Relaxed point defects in Bi2OSe2 (P4/nmm)

Each is one defect in a periodic cell, named by the atoms that it adds and removes. Nearby atoms may have rearranged, and its site needn't be the most stable one. Unless it was free, the lattice is the bulk crystal's, which may come from another functional.

Zn in place of one Bi atom (Bi31O16Se32Zn, charge -1), relaxed in r2SCAN+rVV10:
80
Lattice="8.0802 8.0802 0 -8.0802 8.0802 0 0 0 14.6206" pbc="T T T"
O -5.043 9.086 0.007
O 7.07 9.088 0.008
Bi -3.017 5.04 1.194
Bi 1.016 5.048 1.198
Bi -7.069 9.06 1.218
Bi -3.02 9.088 1.202
Bi 1.015 9.09 1.189
Bi 5.05 9.086 1.204
Bi -3.036 13.118 1.193
Bi 1.013 13.128 1.204
Se -1.012 3.019 2.685
Se -5.056 7.058 2.693
Se -1.016 7.064 2.673
Se 3.027 7.066 2.677
Se -5.057 11.099 2.681
Se -1.016 11.102 2.68
Se 3.026 11.103 2.681
Se -1.011 15.138 2.695
Bi -0.98 2.994 5.33
Bi -5.055 7.058 5.348
Bi -1.009 7.054 5.32
Bi 3.043 7.055 5.317
Bi -5.064 11.073 5.326
Bi -1.013 11.094 5.326
Bi 3.048 11.092 5.325
Bi -0.988 15.135 5.347
Se -3.017 5.016 5.843
Se 1.008 5.04 5.826
Se 1.009 9.077 5.842
Se 5.059 9.066 5.848
Se -3.057 13.1 5.843
Se -7.077 9.037 5.924
Se -3.047 9.067 5.851
Se 1.008 13.097 5.856
Se -0.866 2.919 8.747
Se 2.911 2.919 8.746
Se -5.076 7.064 8.815
Se -1.013 7.115 8.768
Se 3.055 7.113 8.764
Se -1.038 11.096 8.78
Se 3.076 11.106 8.781
Se -0.959 15.152 8.809
Bi -3.08 5.13 9.243
Bi 1.017 5.125 9.229
Bi 5.116 5.13 9.243
Bi -3.124 9.125 9.288
Bi 1.021 9.144 9.289
Bi 5.16 9.129 9.284
Bi 1.015 13.214 9.299
Zn 1.022 1.78 9.801
Se -3.031 5.078 11.913
Se 1.028 5.065 11.897
Se -3.031 9.107 11.939
Se 1.021 9.099 11.932
Se 5.081 9.106 11.936
Se 1.021 13.144 11.948
Se -2.994 13.157 11.915
Se -7.058 9.068 11.967
Bi -0.981 2.97 13.37
Bi -1.017 7.041 13.381
Bi 3.032 7.039 13.381
Bi -5.05 7.051 13.367
Bi -5.095 11.04 13.364
Bi -1.026 11.107 13.379
Bi 3.038 11.106 13.379
Bi -1.018 15.132 13.367
O 1.013 3.028 14.616
O -5.043 5.043 14.617
O -1.001 5.052 14.612
O 3.028 5.057 14.612
O -3.024 7.063 14.602
O 1.013 7.064 14.595
O 5.051 7.065 14.601
O -1.008 9.085 14.612
O 3.035 9.087 14.613
O -3.023 11.103 14.602
O 1.014 11.107 14.601
O 5.052 11.102 14.6
O -1.01 13.125 14.617
O 1.015 15.141 14.608

Zn in place of one Bi atom (Bi31O16Se32Zn, charge +1), loosely relaxed in r2SCAN+rVV10:
80
Lattice="8.0802 8.0802 0 -8.0802 8.0802 0 0 0 14.6206" pbc="T T T"
O -1 1.044 0.007
O -3.03 3.085 0.048
O -3.045 7.083 0.033
O 1.004 7.085 0.038
O 5.049 7.089 0.04
O -5.056 9.123 0.001
O -1.023 9.115 0.037
O 0.986 11.146 0.037
O -3.046 11.153 0.038
O -1.022 13.178 0.036
O -5.04 5.106 0.05
O -1.024 5.067 0.058
O 3.041 5.061 0.053
O 3.02 9.118 0.051
Bi 1.015 1.048 1.18
Bi -3.045 5.08 1.323
Bi 0.999 5.066 1.271
Bi 5.036 5.081 1.304
Bi -3.048 9.117 1.26
Bi 0.992 9.118 1.257
Bi 5.036 9.128 1.258
Bi 1.005 13.164 1.253
Se -1.013 3.06 2.732
Se 3.038 3.065 2.745
Se -5.057 7.104 2.713
Se -1.011 7.095 2.706
Se 3.042 7.094 2.73
Se 7.067 7.102 2.664
Se 3.024 11.144 2.691
Se -1.012 11.153 2.715
Bi 7.086 7.087 5.277
Bi 3.06 11.119 5.34
Bi -1.014 3.092 5.383
Bi -4.998 7.083 5.366
Bi -0.973 7.105 5.361
Bi 3.065 7.097 5.386
Bi -0.967 11.122 5.37
Bi -4.99 11.167 5.383
Se 1.065 13.123 5.837
Se -3.023 5.085 5.873
Se 1.048 5.08 5.883
Se -3.01 9.117 5.868
Se 1.061 9.096 5.886
Se 5.115 9.089 5.871
Se -2.961 13.151 5.933
Se 1.029 1.051 5.992
Zn -6.638 9.052 8.46
Se -0.897 14.821 8.6
Se -1.054 3.189 8.742
Se -5.097 7.129 8.67
Se 3.185 10.982 8.729
Se 3.124 7.021 8.838
Se -0.997 7.095 8.772
Se -0.937 11.038 8.823
Se 2.892 2.903 8.863
Bi -2.964 5.083 9.242
Bi 1.035 5.053 9.322
Bi -3.02 9.045 9.31
Bi 1.078 9.049 9.322
Bi 1.181 12.992 9.293
Bi 5.243 9.154 9.42
Bi -3.065 13.034 9.354
Se -0.098 0.235 10.21
Se 1.036 13.123 11.943
Se -3.007 5.068 11.952
Se 1.019 5.053 11.974
Se 5.072 5.093 11.993
Se -3.031 9.095 11.959
Se 1.017 9.11 11.988
Se 4.938 9.2 12.042
Bi -1.02 7.102 13.42
Bi 2.986 7.118 13.431
Bi -1.002 11.126 13.424
Bi 3 11.131 13.408
Bi -1.105 3.141 13.465
Bi 3.084 3.126 13.477
Bi -4.983 7.019 13.454
Bi 7.005 7.06 13.49
O 1.018 3.048 14.615
O -7.076 7.123 14.59

Zn in place of one Bi atom (Bi31O16Se32Zn, charge +3), loosely relaxed in r2SCAN+rVV10:
80
Lattice="8.0802 8.0802 0 -8.0802 8.0802 0 0 0 14.6206" pbc="T T T"
O -1.01 1.014 0.003
O -3.035 3.041 0.027
O -1.027 5.025 0.043
O 3.033 5.03 0.041
O -5.046 5.073 0.04
O -3.046 7.062 0.036
O 1.007 7.065 0.034
O 5.046 7.065 0.028
O -5.064 9.092 0.018
O -1.011 9.094 0.048
O 3.026 9.094 0.034
O -3.044 11.123 0.034
O 1.006 11.123 0.031
O -1.026 13.157 0.041
Bi 1.004 1.013 1.192
Bi 5.043 5.048 1.31
Bi -3.039 5.059 1.311
Bi 1 5.064 1.269
Bi -3.033 9.092 1.269
Bi 0.998 9.095 1.272
Bi 5.035 9.094 1.266
Bi 1.002 13.127 1.27
Se -1.023 3.047 2.699
Se 3.044 3.051 2.692
Se -5.037 7.061 2.691
Se -1.013 7.065 2.702
Se 3.021 7.065 2.687
Se 7.055 7.064 2.692
Se -1.01 11.129 2.701
Se 3.024 11.124 2.685
Bi -1.003 3.061 5.317
Bi -4.931 7.027 5.306
Bi -0.966 7.095 5.349
Bi 3.054 7.107 5.33
Bi -0.965 11.116 5.347
Bi 3.054 11.104 5.328
Bi -4.931 11.183 5.298
Bi -1.004 15.149 5.31
Se -6.931 9.109 5.808
Se -2.953 5.025 5.931
Se 1.065 5.048 5.895
Se -2.978 9.111 5.92
Se 1.047 9.108 5.908
Se 5.086 9.109 5.873
Se -2.955 13.189 5.938
Se 1.064 13.168 5.878
Zn -6.178 9.118 8.052
Se -0.953 2.848 8.822
Se -0.964 7.034 8.801
Se 2.983 6.992 8.778
Se 7.118 7.222 8.794
Se -0.967 11.156 8.8
Se 3.003 11.181 8.777
Se -5.005 7.13 8.986
Se -5.041 11.023 9.122
Bi 4.996 5.021 9.347
Bi -3.064 5.054 9.344
Bi 0.931 9.092 9.334
Bi 4.756 9.08 9.33
Bi 0.967 5.016 9.372
Bi -2.948 9.075 9.414
Bi 0.981 13.167 9.358
Se 0.158 0.979 9.854
Se 4.987 9.086 11.941
Se 0.986 5.036 11.981
Se 5.03 5.039 11.969
Se -3.052 5.067 11.964
Se -2.98 9.078 12.029
Se 0.988 9.09 11.974
Se 0.992 13.162 11.971
Bi -1.003 7.094 13.431
Bi 3.013 7.089 13.439
Bi -1.003 11.099 13.434
Bi 3.014 11.104 13.44
Bi -1.069 3.094 13.494
Bi 3.083 3.095 13.484
Bi -4.996 7.017 13.485
Bi 7.008 7.015 13.494
O 0.998 3.004 14.607
O -7.084 7.102 14.609

Zn in place of one Bi atom (Bi31O16Se32Zn, atomic moments summing to 0.6 μB), loosely relaxed in r2SCAN+rVV10:
80
Lattice="8.0802 8.0802 0 -8.0802 8.0802 0 0 0 14.6206" pbc="T T T"
O -0.997 1.025 0.002
O -3.031 3.071 0.037
O -1.026 5.047 0.032
O 3.04 5.043 0.038
O -5.042 5.098 0.039
O -3.045 7.069 0.011
O 0.995 7.071 0.023
O 5.045 7.071 0.04
O -1.026 9.1 0.019
O 3.011 9.1 0.048
O -3.044 11.145 0.018
O 0.99 11.138 0.031
O -1.023 13.163 0.035
Bi 1.019 1.036 1.171
Bi 0.995 5.045 1.243
Bi -3.05 9.111 1.233
Bi 0.993 9.109 1.243
Bi 5.043 9.111 1.246
Bi 1.001 13.168 1.245
Bi -3.038 5.061 1.291
Bi 5.042 5.081 1.29
Se -1.008 3.033 2.711
Se 3.017 3.04 2.716
Se -5.065 7.095 2.709
Se -1.021 7.081 2.693
Se 3.027 7.086 2.719
Se 7.07 7.102 2.719
Se -1.022 11.13 2.703
Se 3.022 11.129 2.707
Bi 3.027 3.043 5.372
Bi -1.028 3.056 5.376
Bi -5.051 7.067 5.37
Bi -0.999 7.082 5.353
Bi 3.04 7.079 5.378
Bi 7.058 7.062 5.363
Bi -0.996 11.101 5.358
Bi 3.04 11.107 5.368
Se -3.062 5.08 5.849
Se 1.003 5.072 5.844
Se -3.06 9.094 5.841
Se 1.012 9.087 5.878
Se 5.064 9.085 5.916
Se -3.05 13.101 5.875
Se 1.004 13.106 5.858
Se 0.95 1.013 6.125
Se -1.032 3.267 8.609
Se 2.924 2.943 8.744
Se -5.123 7.133 8.673
Zn -6.644 9.085 8.7
Se -0.967 14.9 8.687
Se -0.988 7.127 8.777
Se 3.155 7.096 8.83
Se -0.972 11.048 8.798
Se 3.183 11.021 8.8
Bi -2.963 5.097 9.227
Bi 1.109 5.065 9.274
Bi -2.996 9.072 9.285
Bi 1.168 9.073 9.311
Bi -2.978 13.074 9.274
Bi 1.167 13.065 9.28
Bi 5.553 9.141 9.516
Se 0.157 0.661 10.704
Se -2.99 5.045 11.939
Se 1.03 5.034 11.941
Se -3.024 9.098 11.94
Se 1.045 13.111 11.945
Se 1.023 9.095 11.98
Se -2.992 13.156 11.958
Se 4.921 9.143 12.095
Bi -1.101 3.097 13.434
Bi 3.082 3.128 13.436
Bi -5 7.02 13.435
Bi -1.023 7.092 13.402
Bi 2.984 7.11 13.41
Bi -1.012 11.138 13.407
Bi 2.989 11.126 13.394
Bi 6.999 7.058 13.452
O 1.016 3.032 14.586
O -7.071 7.106 14.58
O -5.055 9.101 14.596

Zn in place of one Bi atom (Bi31O16Se32Zn, charge +2, atomic moments summing to 0.7 μB), loosely relaxed in r2SCAN+rVV10:
80
Lattice="8.0802 8.0802 0 -8.0802 8.0802 0 0 0 14.6206" pbc="T T T"
O -3.029 3.055 0.028
O -1.025 5.038 0.041
O 3.038 5.04 0.045
O -5.037 5.085 0.033
O -3.043 7.074 0.027
O 1 7.076 0.028
O 5.052 7.078 0.026
O -5.062 9.107 0.005
O -1.019 9.108 0.032
O 3.028 9.106 0.033
O -3.043 11.137 0.029
O 1.001 11.137 0.02
O -1.021 13.17 0.03
Bi 1.009 1.035 1.184
Bi -3.038 5.075 1.31
Bi 1.001 5.064 1.263
Bi 5.038 5.065 1.3
Bi -3.044 9.111 1.265
Bi 0.998 9.106 1.257
Bi 5.045 9.114 1.255
Bi 1.006 13.148 1.252
Se -1.01 3.05 2.736
Se 3.044 3.056 2.719
Se -5.043 7.085 2.691
Se -1.005 7.086 2.687
Se 3.033 7.084 2.697
Se 7.07 7.082 2.684
Se -1.001 11.14 2.696
Se 3.026 11.13 2.677
Bi -4.947 7.049 5.328
Bi -0.97 7.089 5.333
Bi 3.066 7.092 5.345
Bi -0.965 11.125 5.344
Bi 3.068 11.116 5.32
Bi -0.998 15.148 5.297
Bi -1.01 3.076 5.373
Bi -4.953 11.172 5.351
Se -2.975 5.048 5.896
Se 1.054 5.062 5.888
Se -6.985 9.111 5.93
Se -2.97 9.115 5.87
Se 1.05 9.102 5.888
Se 5.096 9.096 5.881
Se -2.949 13.177 5.938
Se 1.061 13.16 5.866
Zn -6.419 9.048 8.286
Se -4.977 7.087 8.704
Se 3.056 11.12 8.741
Se 3.033 7.033 8.791
Se -0.972 7.07 8.779
Se -0.958 11.141 8.805
Se -0.942 15.196 8.824
Se -1.005 2.991 8.889
Se -5.071 11.049 8.875
Bi -2.954 4.987 9.286
Bi 0.978 4.967 9.336
Bi -3.009 9.054 9.331
Bi 0.975 9.072 9.333
Bi 4.886 9.091 9.328
Bi 1.074 13.125 9.329
Bi -3.071 13.084 9.356
Se 0.203 0.571 10.219
Se 1.001 5.03 11.97
Se 5.038 5.043 11.978
Se -3.023 5.051 11.953
Se -3.032 9.083 11.966
Se 0.991 9.09 11.978
Se 4.953 9.092 11.962
Se 1.021 13.148 11.953
Bi -1.01 7.105 13.419
Bi 3.008 7.11 13.422
Bi -1.006 11.114 13.424
Bi 3.018 11.119 13.421
Bi -1.083 3.126 13.461
Bi 3.08 3.112 13.473
Bi -4.986 7.026 13.462
Bi 7.013 7.044 13.484
O -1.005 1.022 14.619
O 1.001 3.025 14.607
O -7.08 7.114 14.593
